Relaxed crystal structures

Tl2HgTe4 (I-42d), no spin, relaxed in r2SCAN+rVV10:
{"group": "I-42d", "cell": {"a": 11.378, "c": 8.332}, "sites": [["Hg", "4a", 0, 0, 0], ["Tl", "8d", 0.3751, 0.25, 0.125], ["Te", "16e", 0.1049, 0.1523, 0.2223]]}

Tl2HgTe4 (I-42d), no spin, relaxed in r2SCAN+rVV10:
{"group": "I-42d", "cell": {"a": 13.637, "c": 5.104}, "sites": [["Hg", "4a", 0, 0, 0], ["Tl", "8d", 0.1623, 0.25, 0.125], ["Te", "16e", -0.0555, 0.1708, 0.3049]]}

Tl2HgTe4 (I-42d), no spin, relaxed in r2SCAN+rVV10:
{"group": "I-42d", "cell": {"a": 12.707, "c": 6.112}, "sites": [["Hg", "4a", 0, 0, 0], ["Tl", "8d", 0.295, 0.25, 0.125], ["Te", "16e", 0.0117, 0.1752, 0.289]]}

Tl2ZnTe4 (I-42d), relaxed in r2SCAN+rVV10:
{"group": "I-42d", "cell": {"a": 12.244, "c": 6.345}, "sites": [["Zn", "4a", 0, 0, 0], ["Tl", "8d", 0.2943, 0.25, 0.125], ["Te", "16e", 0.0178, 0.1647, 0.2686]]}
